Relaxed crystal structures

Tl2Cu2SnS4 (Ibam), relaxed in PBE:
{"group": "Ibam", "cell": {"a": 5.314, "b": 11.708, "c": 13.76}, "sites": [["Tl", "8j", 0.2378, 0.3795, 0], ["Cu", "8g", 0, 0.2736, 0.25], ["Sn", "4a", 0, 0, 0.25], ["S", "16k", 0.232, 0.1318, 0.1455]]}

Cs5TlTe3 (Cm), relaxed in PBE:
{"group": "Cm", "cell": {"a": 10.284, "b": 17.925, "c": 6.543, "beta": 120.94}, "sites": [["Te", "2a", 0.037, 0, 0], ["Te", "4b", 0.5188, 0.1579, 0.0976], ["Tl", "2a", 0.3033, 0, 0.8614], ["Cs", "2a", 0.8092, 0, 0.3262], ["Cs", "4b", 0.2653, 0.3318, 0.8071], ["Cs", "4b", 0.7719, 0.3427, 0.37]]}

Cs6TlTe2 (Immm), relaxed in PBE:
{"group": "Immm", "cell": {"a": 6.41, "b": 19.574, "c": 9.247}, "sites": [["Tl", "2a", 0, 0, 0], ["Te", "4g", 0, 0.3316, 0], ["Cs", "4j", 0.5, 0, 0.2682], ["Cs", "8l", 0, 0.1726, 0.2571]]}

CsTlTe (F-43m), relaxed in PBE:
{"group": "F-43m", "cell": {"a": 14.915}, "sites": [["Te", "16e", 0.1167, 0.1167, 0.1167], ["Tl", "16e", 0.8989, 0.8989, 0.8989], ["Cs", "16e", 0.3655, 0.3655, 0.3655]]}

Cs6TlTe2 (R-3m), relaxed in PBE:
{"group": "R-3m", "cell": {"a": 6.583, "c": 89.219}, "sites": [["Tl", "6c", 0, 0, 0.0164], ["Cs", "6c", 0, 0, 0.0686], ["Cs", "6c", 0, 0, 0.1518], ["Te", "6c", 0, 0, 0.1949], ["Cs", "6c", 0, 0, 0.2379], ["Cs", "6c", 0, 0, 0.3207], ["Cs", "6c", 0, 0, 0.3729], ["Te", "6c", 0, 0, 0.4153], ["Cs", "6c", 0, 0, 0.4585]]}
